Relaxed structures from a DFT study of interstitial Si at the C core of the basal 90° Shockley partial in SiC (P63mc)

They can include metastable forms and reference structures, such as a clean host or a free molecule. Learned potentials proposed many of the starting structures, and made any amorphous part.

The defect in the perfect supercell (C448Si449, charge -2), relaxed in r2SCAN:
897
Lattice="18.6574 -20.1532 -1.5388 18.6574 20.1532 1.5388 0 0 12.3107" pbc="T T T"
Si 17.747 -17.64 0.009
C 17.759 -15.74 -0.001
Si 15.988 -15.122 0.005
Si 21.33 -15.136 0.003
C 15.988 -13.229 0.002
C 21.327 -13.234 -0.001
Si 14.214 -12.599 0.002
Si 19.549 -12.606 0.002
Si 24.882 -12.593 -0.003
C 14.214 -10.703 0
C 19.547 -10.706 0
C 24.879 -10.698 -0.002
Si 10.66 -10.077 -0.001
Si 15.992 -10.083 0.001
Si 21.323 -10.084 0
Si 26.654 -10.077 -0.002
C 10.663 -8.189 -0.003
C 15.993 -8.192 -0.001
C 21.322 -8.192 -0.001
C 26.651 -8.188 0
Si 7.108 -7.553 -0.004
Si 12.44 -7.559 -0.002
Si 17.77 -7.563 -0.001
Si 23.098 -7.561 -0.001
Si 28.427 -7.558 0
C 7.115 -5.663 -0.007
C 12.445 -5.665 -0.004
C 17.772 -5.667 -0.001
C 23.097 -5.666 0
C 28.422 -5.664 0.002
Si 5.334 -5.031 -0.004
Si 10.667 -5.039 -0.005
Si 15.996 -5.043 -0.002
Si 21.322 -5.043 0
Si 26.648 -5.041 0.002
Si 31.976 -5.039 0.002
C 10.678 -3.152 -0.007
C 16 -3.154 -0.003
C 21.321 -3.154 0
C 26.642 -3.152 0.003
C 31.962 -3.152 0.003
C 5.353 -3.148 -0.013
Si 3.566 -2.528 -0.022
Si 8.9 -2.518 -0.009
Si 14.223 -2.521 -0.004
Si 19.546 -2.522 -0.001
Si 24.868 -2.521 0.001
Si 30.191 -2.52 0.003
C 8.932 -0.622 -0.022
C 14.23 -0.626 -0.005
C 19.547 -0.627 -0.001
C 24.863 -0.626 0.002
C 30.174 -0.625 0.003
C 35.424 -0.621 -0.037
Si 21.32 -0.002 0
Si 26.639 -0.001 0.003
Si 31.951 -0.003 0.003
Si 37.209 -0.014 0.01
Si 3.252 0.221 1.436
Si 20.43 -17.744 1.522
C 20.432 -15.779 1.528
C 15.095 -15.741 1.545
Si 18.664 -15.138 1.539
C 13.322 -13.228 1.541
C 18.658 -13.237 1.54
C 23.999 -13.213 1.541
Si 16.882 -12.605 1.541
Si 22.213 -12.604 1.538
C 11.548 -10.701 1.538
C 16.881 -10.706 1.539
C 22.212 -10.704 1.538
Si 13.326 -10.079 1.538
Si 18.658 -10.085 1.539
Si 23.988 -10.081 1.538
C 7.997 -8.189 1.535
C 13.328 -8.19 1.537
C 18.658 -8.193 1.538
C 23.986 -8.19 1.538
C 29.315 -8.189 1.539
Si 9.774 -7.556 1.536
Si 15.105 -7.561 1.538
Si 20.434 -7.563 1.538
Si 25.762 -7.559 1.539
C 9.781 -5.664 1.534
C 15.109 -5.666 1.537
C 20.434 -5.667 1.538
C 25.759 -5.665 1.54
C 31.086 -5.664 1.541
Si 8.001 -5.035 1.534
Si 13.332 -5.041 1.536
Si 18.659 -5.043 1.538
Si 23.984 -5.042 1.539
Si 29.312 -5.039 1.541
C 8.015 -3.151 1.53
C 13.338 -3.153 1.534
C 18.66 -3.154 1.537
C 23.981 -3.153 1.54
C 29.303 -3.152 1.543
Si 6.23 -2.514 1.537
Si 11.561 -2.52 1.533
Si 16.885 -2.522 1.536
Si 22.207 -2.522 1.539
Si 27.53 -2.52 1.542
Si 32.852 -2.519 1.542
C 6.308 -0.616 1.508
C 11.574 -0.624 1.531
C 16.888 -0.627 1.536
C 22.206 -0.626 1.539
C 27.521 -0.625 1.542
C 32.815 -0.627 1.544
Si 8.055 0.005 1.519
Si 13.343 -0.001 1.533
Si 18.661 -0.002 1.537
Si 23.98 -0.001 1.54
Si 29.297 -0.002 1.544
Si 34.594 -0.012 1.546
C 8.036 1.899 1.528
C 13.344 1.888 1.534
C 18.662 1.886 1.537
C 23.982 1.888 1.54
C 29.303 1.888 1.544
C 34.622 1.884 1.546
C 2.764 2.009 1.497
Si 9.801 2.524 1.531
Si 15.115 2.519 1.535
Si 20.436 2.519 1.538
Si 25.758 2.52 1.542
Si 31.083 2.517 1.546
Si 4.521 2.582 1.526
C 9.794 4.42 1.533
C 15.113 4.413 1.536
C 20.437 4.413 1.538
C 25.761 4.415 1.541
C 31.087 4.414 1.544
C 4.486 4.463 1.533
Si 8.015 5.046 1.532
Si 13.336 5.038 1.535
Si 18.661 5.038 1.537
Si 23.986 5.04 1.539
Si 29.314 5.037 1.542
C 8.005 6.935 1.534
C 13.331 6.926 1.536
C 18.659 6.924 1.537
C 23.986 6.927 1.538
C 29.315 6.927 1.54
Si 11.554 7.558 1.536
Si 16.882 7.557 1.537
Si 22.21 7.56 1.537
Si 27.539 7.559 1.539
C 16.878 9.447 1.537
C 11.55 9.452 1.537
C 22.211 9.451 1.536
C 27.541 9.453 1.537
Si 13.326 10.076 1.538
Si 18.656 10.073 1.536
Si 23.987 10.081 1.535
C 13.322 11.962 1.539
C 18.651 11.954 1.534
C 23.989 11.965 1.533
Si 15.1 12.595 1.539
Si 20.429 12.593 1.531
C 15.092 14.487 1.54
C 20.421 14.473 1.521
Si 18.638 15.089 1.521
C 18.614 16.949 1.504
Si 16.857 17.639 1.536
C 18.598 -18.253 1.553
Si 1.801 -0.756 2.537
Si 3.482 -2.478 3.048
Si 21.323 15.114 3.048
C 21.31 16.977 3.006
Si 17.741 -17.629 3.098
C 17.759 -15.734 3.087
Si 15.986 -15.119 3.084
Si 21.317 -15.141 3.062
C 15.988 -13.227 3.081
C 21.323 -13.238 3.073
Si 14.213 -12.598 3.08
Si 19.547 -12.607 3.077
Si 24.882 -12.593 3.078
C 14.214 -10.702 3.078
C 19.546 -10.707 3.077
C 24.879 -10.698 3.078
Si 10.66 -10.076 3.076
Si 15.992 -10.082 3.077
Si 21.323 -10.085 3.076
Si 26.654 -10.077 3.077
C 10.663 -8.189 3.075
C 15.993 -8.192 3.076
C 21.322 -8.193 3.077
C 26.651 -8.188 3.078
Si 7.107 -7.552 3.073
Si 12.439 -7.559 3.076
Si 17.77 -7.563 3.077
Si 23.098 -7.562 3.077
Si 28.427 -7.558 3.078
C 7.113 -5.664 3.071
C 12.445 -5.665 3.075
C 17.772 -5.667 3.076
C 23.097 -5.666 3.078
C 28.422 -5.664 3.08
Si 5.331 -5.021 3.067
Si 10.667 -5.039 3.073
Si 15.996 -5.043 3.076
Si 21.322 -5.043 3.077
Si 26.648 -5.041 3.079
Si 31.977 -5.038 3.081
C 10.677 -3.152 3.072
C 15.999 -3.154 3.075
C 21.321 -3.154 3.077
C 26.642 -3.152 3.08
C 31.963 -3.152 3.084
C 5.327 -3.147 3.062
Si 8.897 -2.518 3.07
Si 14.223 -2.521 3.074
Si 19.546 -2.522 3.076
Si 24.869 -2.521 3.079
Si 30.191 -2.52 3.083
C 3.845 -0.591 3.145
C 8.924 -0.621 3.072
C 14.23 -0.626 3.073
C 19.547 -0.627 3.076
C 24.864 -0.626 3.079
C 30.173 -0.626 3.085
Si 5.506 0.044 3.086
Si 10.688 0.001 3.072
Si 16.001 -0.002 3.074
Si 21.321 -0.002 3.077
Si 26.64 -0.001 3.081
Si 31.949 -0.005 3.091
C 5.398 1.933 3.073
C 10.687 1.891 3.073
C 16.003 1.887 3.075
C 21.322 1.887 3.077
C 26.643 1.888 3.081
C 31.963 1.887 3.088
Si 7.154 2.542 3.074
Si 12.455 2.52 3.073
Si 17.775 2.519 3.076
Si 23.097 2.52 3.078
Si 28.421 2.519 3.083
Si 33.748 2.513 3.09
C 7.139 4.435 3.074
C 12.452 4.415 3.074
C 17.775 4.412 3.076
C 23.099 4.414 3.078
C 28.423 4.414 3.081
Si 10.674 5.04 3.074
Si 15.998 5.037 3.075
Si 21.324 5.039 3.077
Si 26.65 5.039 3.079
Si 31.979 5.035 3.083
Si 5.353 5.052 3.078
C 10.668 6.929 3.075
C 15.995 6.924 3.076
C 21.323 6.926 3.076
C 26.65 6.927 3.078
Si 8.889 7.56 3.076
Si 14.218 7.557 3.075
Si 19.547 7.558 3.076
Si 24.875 7.56 3.076
Si 30.205 7.557 3.079
C 14.214 9.449 3.076
C 19.545 9.449 3.076
C 8.886 9.455 3.076
C 24.875 9.453 3.075
Si 10.662 10.077 3.077
Si 15.99 10.074 3.076
Si 21.322 10.079 3.075
Si 26.652 10.079 3.075
C 15.985 11.957 3.077
C 21.322 11.961 3.072
Si 12.435 12.596 3.078
Si 17.763 12.59 3.075
Si 23.1 12.6 3.074
C 17.756 14.472 3.073
C 23.106 14.484 3.07
Si 15.986 15.117 3.079
C 15.967 17.005 3.079
Si 19.429 17.548 3.096
C 18.923 19.332 3.105
C 35.354 -0.629 3.154
Si 37.086 0.036 3.17
C 18.631 -18.256 4.641
Si 20.426 -17.641 4.612
C 15.091 -15.735 4.626
C 20.428 -15.741 4.614
Si 18.652 -15.121 4.622
C 13.321 -13.225 4.619
C 18.655 -13.227 4.619
C 23.992 -13.228 4.613
Si 16.88 -12.6 4.619
Si 22.211 -12.607 4.611
C 11.548 -10.7 4.616
C 16.88 -10.703 4.617
C 22.211 -10.706 4.615
Si 13.326 -10.079 4.616
Si 18.658 -10.084 4.616
Si 23.987 -10.081 4.615
C 7.997 -8.187 4.613
C 13.328 -8.19 4.615
C 18.658 -8.193 4.616
C 23.985 -8.19 4.616
C 29.315 -8.189 4.617
Si 9.773 -7.555 4.613
Si 15.105 -7.561 4.615
Si 20.434 -7.563 4.615
Si 25.762 -7.56 4.616
C 9.78 -5.663 4.612
C 15.109 -5.666 4.614
C 20.434 -5.667 4.616
C 25.759 -5.665 4.617
C 31.085 -5.665 4.619
Si 7.999 -5.034 4.607
Si 13.332 -5.041 4.614
Si 18.659 -5.043 4.615
Si 23.984 -5.042 4.617
Si 29.311 -5.04 4.619
C 13.338 -3.153 4.613
C 18.66 -3.154 4.615
C 23.981 -3.153 4.617
C 29.302 -3.152 4.621
C 8.011 -3.15 4.607
Si 6.225 -2.509 4.593
Si 11.561 -2.52 4.611
Si 16.885 -2.522 4.614
Si 22.207 -2.521 4.616
Si 27.529 -2.52 4.62
Si 32.846 -2.521 4.632
C 6.315 -0.616 4.639
C 11.574 -0.625 4.612
C 16.889 -0.627 4.613
C 22.206 -0.626 4.616
C 27.52 -0.625 4.621
Si 2.609 0.037 4.566
Si 8.054 0.003 4.628
Si 13.343 -0.002 4.612
Si 18.661 -0.002 4.614
Si 23.98 -0.001 4.617
Si 29.296 -0.002 4.625
C 2.673 1.909 4.625
C 8.034 1.896 4.614
C 13.344 1.888 4.613
C 18.663 1.886 4.614
C 23.982 1.888 4.617
C 29.302 1.888 4.623
C 34.613 1.893 4.643
Si 4.453 2.515 4.604
Si 9.798 2.523 4.614
Si 15.115 2.519 4.614
Si 20.436 2.519 4.615
Si 25.758 2.52 4.619
Si 31.082 2.518 4.626
C 4.451 4.418 4.605
C 9.792 4.419 4.614
C 15.113 4.413 4.614
C 20.437 4.413 4.615
C 25.761 4.415 4.618
C 31.086 4.415 4.622
Si 8.012 5.043 4.615
Si 13.336 5.038 4.614
Si 18.661 5.038 4.615
Si 23.986 5.04 4.617
Si 29.313 5.038 4.62
C 8.005 6.933 4.616
C 13.332 6.926 4.614
C 18.659 6.925 4.615
C 23.986 6.927 4.615
C 29.314 6.927 4.618
Si 11.554 7.558 4.614
Si 16.883 7.558 4.614
Si 22.21 7.56 4.615
Si 27.539 7.56 4.617
C 16.88 9.449 4.615
C 11.55 9.452 4.615
C 22.211 9.451 4.614
C 27.54 9.453 4.615
Si 13.326 10.076 4.616
Si 18.657 10.077 4.615
Si 23.987 10.08 4.614
C 13.322 11.963 4.617
C 18.654 11.96 4.616
C 23.989 11.962 4.613
Si 15.101 12.596 4.617
Si 20.433 12.602 4.611
C 15.093 14.488 4.619
C 20.43 14.49 4.604
Si 18.634 15.086 4.631
Si 16.845 17.632 4.633
C 0.744 -0.626 4.74
C 32.79 -0.628 4.651
Si 34.55 0.001 4.678
C 18.59 16.93 4.652
Si 21.32 -15.125 6.15
C 7.11 -5.658 6.148
Si 5.327 -5.025 6.142
C 10.676 -3.152 6.15
C 5.337 -3.139 6.142
Si 3.547 -2.508 6.136
Si 8.896 -2.517 6.146
C 3.544 -0.618 6.13
Si 5.334 -0.004 6.128
C 5.343 1.888 6.144
Si 7.119 2.514 6.145
C 7.117 4.415 6.148
Si 5.333 5.032 6.146
Si 23.098 12.605 6.148
C 23.1 14.493 6.145
Si 21.319 15.129 6.146
Si 19.546 17.657 6.111
Si 17.753 -17.634 6.175
C 17.758 -15.735 6.165
Si 15.985 -15.116 6.163
C 15.988 -13.225 6.159
C 21.324 -13.231 6.154
Si 14.213 -12.597 6.158
Si 19.546 -12.602 6.156
Si 24.878 -12.599 6.151
C 14.214 -10.701 6.156
C 19.546 -10.704 6.156
C 24.877 -10.702 6.153
Si 10.66 -10.076 6.154
Si 15.992 -10.081 6.156
Si 21.323 -10.084 6.154
Si 26.653 -10.078 6.154
C 10.663 -8.188 6.153
C 15.993 -8.191 6.154
C 21.322 -8.192 6.154
C 26.65 -8.189 6.155
Si 7.106 -7.55 6.15
Si 12.439 -7.558 6.153
Si 17.77 -7.563 6.154
Si 23.098 -7.561 6.154
Si 28.426 -7.559 6.155
C 12.445 -5.665 6.152
C 17.772 -5.667 6.154
C 23.097 -5.665 6.155
C 28.421 -5.665 6.157
Si 10.666 -5.038 6.15
Si 15.996 -5.043 6.153
Si 21.322 -5.043 6.155
Si 26.647 -5.041 6.156
Si 31.973 -5.041 6.161
C 16 -3.154 6.152
C 21.321 -3.153 6.155
C 26.641 -3.152 6.157
C 31.957 -3.155 6.167
Si 14.225 -2.521 6.151
Si 19.547 -2.522 6.154
Si 24.868 -2.521 6.156
Si 30.187 -2.52 6.164
C 8.933 -0.624 6.161
C 14.233 -0.627 6.15
C 19.547 -0.627 6.153
C 24.862 -0.626 6.156
C 30.164 -0.625 6.171
C 35.461 -0.623 6.197
Si 10.692 -0.001 6.156
Si 16.003 -0.002 6.152
Si 21.321 -0.002 6.154
Si 26.637 -0.001 6.158
Si 31.937 -0.001 6.181
Si 37.237 0.002 6.239
C 10.687 1.89 6.152
C 16.004 1.886 6.152
C 21.323 1.887 6.155
C 26.641 1.888 6.158
C 31.957 1.891 6.172
Si 12.455 2.519 6.152
Si 17.776 2.519 6.153
Si 23.097 2.52 6.156
Si 28.419 2.52 6.161
Si 33.739 2.52 6.176
C 12.452 4.415 6.153
C 17.775 4.412 6.153
C 23.099 4.414 6.155
C 28.422 4.415 6.159
Si 10.673 5.039 6.153
Si 15.999 5.038 6.153
Si 21.324 5.039 6.154
Si 26.649 5.04 6.157
Si 31.976 5.038 6.162
C 10.668 6.928 6.154
C 15.996 6.925 6.153
C 21.323 6.926 6.154
C 26.65 6.928 6.155
Si 8.89 7.559 6.154
Si 14.218 7.557 6.153
Si 19.547 7.559 6.153
Si 24.874 7.561 6.154
Si 30.204 7.558 6.157
C 14.214 9.449 6.154
C 19.546 9.45 6.154
C 8.886 9.454 6.155
C 24.876 9.453 6.154
Si 10.662 10.076 6.155
Si 15.99 10.074 6.154
Si 21.322 10.081 6.152
Si 26.651 10.08 6.154
C 15.984 11.956 6.156
C 21.321 11.964 6.151
Si 12.435 12.596 6.156
Si 17.762 12.587 6.16
C 17.75 14.464 6.169
Si 15.981 15.112 6.163
C 15.957 16.995 6.173
C 21.325 17.001 6.158
C 18.648 -18.266 7.711
Si 20.432 -17.645 7.693
C 15.09 -15.734 7.701
C 20.433 -15.743 7.692
Si 18.654 -15.122 7.699
C 13.321 -13.225 7.697
C 18.657 -13.228 7.697
C 23.992 -13.228 7.69
Si 16.88 -12.6 7.697
Si 22.213 -12.602 7.691
C 11.548 -10.7 7.693
C 16.88 -10.703 7.695
C 22.212 -10.704 7.693
Si 13.326 -10.079 7.694
Si 18.658 -10.083 7.694
Si 23.988 -10.08 7.691
C 7.996 -8.186 7.69
C 13.329 -8.19 7.692
C 18.658 -8.192 7.693
C 23.986 -8.19 7.693
C 29.313 -8.19 7.694
Si 9.773 -7.555 7.691
Si 15.105 -7.561 7.693
Si 20.434 -7.563 7.693
Si 25.762 -7.559 7.694
C 9.778 -5.661 7.689
C 15.109 -5.666 7.692
C 20.435 -5.667 7.693
C 25.759 -5.664 7.695
C 31.081 -5.668 7.697
Si 7.997 -5.033 7.686
Si 13.332 -5.041 7.691
Si 18.659 -5.043 7.693
Si 23.984 -5.041 7.694
Si 29.308 -5.041 7.697
C 13.34 -3.153 7.69
C 18.661 -3.154 7.692
C 23.981 -3.152 7.695
C 29.297 -3.154 7.699
C 8.007 -3.146 7.685
Si 6.222 -2.512 7.678
Si 11.564 -2.52 7.688
Si 16.886 -2.522 7.691
Si 22.207 -2.521 7.694
Si 27.526 -2.52 7.698
Si 32.853 -2.521 7.704
C 0.873 -0.624 7.735
C 6.233 -0.62 7.677
C 11.584 -0.626 7.688
C 16.89 -0.627 7.691
C 22.205 -0.626 7.694
C 27.513 -0.626 7.699
C 32.827 -0.625 7.716
Si 2.659 -0.007 7.676
Si 8.012 -0.002 7.682
Si 13.349 -0.002 7.69
Si 18.662 -0.002 7.692
Si 23.979 -0.001 7.695
Si 29.286 0 7.703
Si 34.607 -0.001 7.722
C 2.661 1.886 7.69
C 8.014 1.889 7.685
C 13.347 1.887 7.689
C 18.663 1.886 7.692
C 23.982 1.888 7.695
C 29.297 1.89 7.702
C 34.626 1.893 7.714
Si 4.442 2.51 7.68
Si 9.787 2.518 7.687
Si 15.117 2.519 7.691
Si 20.437 2.519 7.693
Si 25.757 2.52 7.697
Si 31.076 2.522 7.705
C 4.445 4.411 7.687
C 9.784 4.415 7.689
C 15.114 4.413 7.692
C 20.437 4.413 7.693
C 25.76 4.415 7.696
C 31.083 4.418 7.7
Si 8.002 5.035 7.688
Si 13.337 5.038 7.691
Si 18.661 5.038 7.692
Si 23.986 5.04 7.694
Si 29.311 5.04 7.698
C 8.002 6.927 7.69
C 13.332 6.926 7.692
C 18.659 6.924 7.692
C 23.986 6.927 7.693
C 29.313 6.928 7.696
Si 11.555 7.558 7.691
Si 16.883 7.557 7.692
Si 22.21 7.561 7.692
Si 27.539 7.56 7.694
C 16.88 9.448 7.693
C 11.55 9.452 7.693
C 22.211 9.453 7.691
C 27.54 9.454 7.693
Si 13.326 10.075 7.693
Si 18.658 10.075 7.694
Si 23.986 10.083 7.691
C 13.321 11.961 7.695
C 18.655 11.956 7.695
C 23.987 11.968 7.689
Si 15.098 12.594 7.696
Si 20.43 12.602 7.688
C 15.088 14.484 7.7
C 20.426 14.49 7.685
Si 18.646 15.121 7.694
C 18.642 16.998 7.69
Si 16.867 17.632 7.702
Si 17.761 -17.64 9.247
C 17.761 -15.74 9.238
Si 15.986 -15.12 9.239
Si 21.324 -15.121 9.23
C 15.989 -13.228 9.236
C 21.325 -13.228 9.231
Si 14.213 -12.598 9.235
Si 19.547 -12.601 9.235
Si 24.882 -12.593 9.226
C 14.214 -10.702 9.233
C 19.546 -10.704 9.233
C 24.879 -10.698 9.229
Si 10.66 -10.076 9.232
Si 15.992 -10.082 9.234
Si 21.323 -10.083 9.232
Si 26.654 -10.077 9.23
C 10.663 -8.188 9.23
C 15.993 -8.191 9.232
C 21.322 -8.192 9.232
C 26.65 -8.189 9.232
Si 7.106 -7.551 9.228
Si 12.44 -7.559 9.231
Si 17.77 -7.563 9.232
Si 23.098 -7.561 9.232
Si 28.426 -7.559 9.233
C 7.11 -5.659 9.226
C 12.445 -5.665 9.229
C 17.772 -5.667 9.232
C 23.097 -5.665 9.233
C 28.421 -5.665 9.236
Si 5.328 -5.029 9.225
Si 10.667 -5.038 9.228
Si 15.996 -5.043 9.231
Si 21.322 -5.043 9.232
Si 26.646 -5.041 9.235
Si 31.972 -5.041 9.235
C 10.677 -3.151 9.225
C 16.001 -3.154 9.23
C 21.321 -3.153 9.233
C 26.64 -3.152 9.236
C 31.957 -3.156 9.236
C 5.337 -3.144 9.222
Si 3.548 -2.514 9.216
Si 8.899 -2.517 9.221
Si 14.225 -2.521 9.229
Si 19.547 -2.522 9.232
Si 24.867 -2.521 9.235
Si 30.187 -2.52 9.236
C 3.559 -0.622 9.214
C 8.925 -0.624 9.21
C 14.235 -0.627 9.228
C 19.547 -0.627 9.232
C 24.861 -0.626 9.235
C 30.166 -0.625 9.237
C 35.512 -0.625 9.248
Si 5.345 -0.003 9.216
Si 10.69 -0.001 9.219
Si 16.004 -0.002 9.23
Si 21.321 -0.002 9.233
Si 26.635 -0.001 9.237
Si 31.939 -0.001 9.24
C 5.343 1.889 9.221
C 10.685 1.889 9.223
C 16.005 1.886 9.23
C 21.322 1.887 9.233
C 26.64 1.889 9.237
C 31.96 1.892 9.242
Si 7.12 2.516 9.223
Si 12.455 2.519 9.226
Si 17.776 2.519 9.231
Si 23.097 2.52 9.234
Si 28.417 2.521 9.239
Si 33.743 2.523 9.244
C 7.117 4.415 9.227
C 12.451 4.414 9.228
C 17.776 4.412 9.231
C 23.099 4.414 9.233
C 28.421 4.416 9.237
Si 5.334 5.032 9.226
Si 10.672 5.038 9.226
Si 15.999 5.038 9.23
Si 21.324 5.039 9.232
Si 26.648 5.04 9.235
Si 31.975 5.039 9.239
C 10.668 6.927 9.229
C 15.996 6.925 9.231
C 21.323 6.925 9.231
C 26.649 6.928 9.233
Si 8.889 7.557 9.228
Si 14.219 7.558 9.231
Si 19.547 7.558 9.231
Si 24.874 7.562 9.232
Si 30.204 7.559 9.234
C 14.215 9.45 9.232
C 19.547 9.448 9.231
C 8.886 9.453 9.23
C 24.875 9.455 9.23
Si 10.661 10.075 9.231
Si 15.992 10.075 9.232
Si 21.322 10.081 9.23
Si 26.651 10.081 9.231
C 15.987 11.959 9.233
C 21.321 11.966 9.228
Si 12.433 12.594 9.234
Si 17.765 12.596 9.232
Si 23.097 12.605 9.227
C 17.757 14.484 9.233
C 23.098 14.497 9.224
Si 15.982 15.113 9.237
Si 21.315 15.125 9.221
C 15.969 16.998 9.242
C 21.317 17.008 9.222
Si 19.53 17.632 9.225
C 6.297 -0.623 10.723
Si 8.047 0.001 10.744
C 18.653 -18.27 10.789
Si 20.444 -17.636 10.763
C 15.093 -15.741 10.777
C 20.433 -15.736 10.765
Si 18.656 -15.121 10.775
C 13.322 -13.227 10.774
C 18.657 -13.228 10.773
C 23.999 -13.214 10.763
Si 16.881 -12.601 10.775
Si 22.214 -12.602 10.771
C 11.549 -10.701 10.771
C 16.88 -10.704 10.773
C 22.212 -10.703 10.771
Si 13.326 -10.079 10.772
Si 18.658 -10.084 10.773
Si 23.988 -10.08 10.77
C 7.997 -8.187 10.767
C 13.328 -8.19 10.77
C 18.658 -8.193 10.771
C 23.986 -8.19 10.771
C 29.314 -8.19 10.772
Si 9.774 -7.556 10.768
Si 15.105 -7.561 10.771
Si 20.434 -7.563 10.771
Si 25.762 -7.559 10.772
C 9.781 -5.664 10.766
C 15.109 -5.666 10.77
C 20.435 -5.667 10.771
C 25.759 -5.665 10.773
C 31.084 -5.666 10.774
Si 8.001 -5.036 10.766
Si 13.332 -5.041 10.768
Si 18.659 -5.043 10.771
Si 23.984 -5.042 10.772
Si 29.31 -5.04 10.774
C 8.016 -3.151 10.761
C 13.339 -3.153 10.767
C 18.661 -3.154 10.77
C 23.981 -3.153 10.773
C 29.3 -3.152 10.775
Si 6.238 -2.515 10.757
Si 11.562 -2.52 10.764
Si 16.886 -2.522 10.769
Si 22.207 -2.522 10.772
Si 27.528 -2.52 10.775
Si 32.85 -2.521 10.771
C 0.881 -0.63 10.822
C 11.577 -0.625 10.76
C 16.889 -0.627 10.769
C 22.205 -0.627 10.772
C 27.518 -0.625 10.775
C 32.813 -0.626 10.765
Si 2.675 -0.004 10.761
Si 13.345 -0.002 10.764
Si 18.662 -0.002 10.77
Si 23.979 -0.001 10.774
Si 29.293 -0.001 10.777
Si 34.586 0 10.761
C 2.675 1.887 10.766
C 8.03 1.892 10.756
C 13.345 1.888 10.765
C 18.663 1.886 10.77
C 23.982 1.888 10.773
C 29.3 1.889 10.777
C 34.627 1.893 10.777
Si 4.458 2.517 10.765
Si 9.797 2.521 10.761
Si 15.116 2.519 10.768
Si 20.436 2.519 10.771
Si 25.757 2.52 10.775
Si 31.079 2.52 10.779
C 4.45 4.418 10.769
C 9.79 4.417 10.764
C 15.113 4.413 10.768
C 20.437 4.413 10.771
C 25.76 4.415 10.774
C 31.084 4.416 10.777
Si 8.009 5.039 10.763
Si 13.336 5.038 10.767
Si 18.661 5.038 10.77
Si 23.986 5.04 10.772
Si 29.312 5.039 10.776
C 8.004 6.93 10.765
C 13.332 6.926 10.768
C 18.659 6.924 10.77
C 23.986 6.927 10.771
C 29.314 6.928 10.773
Si 11.554 7.558 10.768
Si 16.883 7.557 10.77
Si 22.211 7.56 10.77
Si 27.539 7.56 10.772
C 16.88 9.449 10.771
C 11.55 9.451 10.77
C 22.211 9.452 10.768
C 27.54 9.454 10.77
Si 13.326 10.075 10.771
Si 18.658 10.075 10.769
Si 23.986 10.082 10.769
C 13.32 11.961 10.772
C 18.656 11.957 10.768
C 23.987 11.968 10.767
Si 15.098 12.594 10.771
Si 20.431 12.601 10.767
C 15.087 14.483 10.772
C 20.428 14.491 10.763
Si 18.646 15.116 10.769
C 18.643 17.001 10.773
Si 16.864 17.631 10.779
Si 18.649 20.146 10.808
C 3.705 -0.635 12.187
Si 5.441 0.005 12.258
Si 10.692 0 12.297
Si 16.001 -0.002 12.307
C 5.383 1.905 12.288
C 10.688 1.891 12.301
C 16.003 1.886 12.307
C 21.322 1.887 12.31
C 26.642 1.888 12.314
C 31.962 1.888 12.316
Si 7.147 2.527 12.296
Si 12.456 2.52 12.304
Si 17.775 2.519 12.308
Si 23.097 2.52 12.312
Si 28.42 2.52 12.316
Si 33.745 2.513 12.318
C 7.131 4.424 12.302
C 12.453 4.415 12.306
C 17.775 4.412 12.309
C 23.099 4.414 12.311
C 28.422 4.415 12.314
Si 10.674 5.04 12.304
Si 15.998 5.037 12.308
Si 21.324 5.039 12.31
Si 26.649 5.04 12.313
Si 31.978 5.035 12.315
Si 5.351 5.052 12.301
C 10.668 6.929 12.306
C 15.995 6.924 12.308
C 21.323 6.926 12.309
C 26.65 6.928 12.311
Si 8.89 7.56 12.305
Si 14.218 7.557 12.308
Si 19.547 7.558 12.309
Si 24.875 7.561 12.309
Si 30.205 7.557 12.312
C 14.213 9.449 12.309
C 19.546 9.448 12.308
C 8.886 9.454 12.308
C 24.875 9.454 12.307
Si 10.661 10.076 12.309
Si 15.99 10.074 12.309
Si 21.322 10.079 12.307
Si 26.652 10.08 12.308
C 15.984 11.956 12.309
C 21.322 11.961 12.304
Si 12.434 12.595 12.311
Si 17.761 12.587 12.304
Si 23.097 12.603 12.306
C 17.749 14.468 12.297
C 23.099 14.494 12.304
Si 15.979 15.112 12.308
Si 21.316 15.12 12.304
C 15.962 16.996 12.309
C 21.321 17.006 12.291
Si 19.534 17.624 12.322
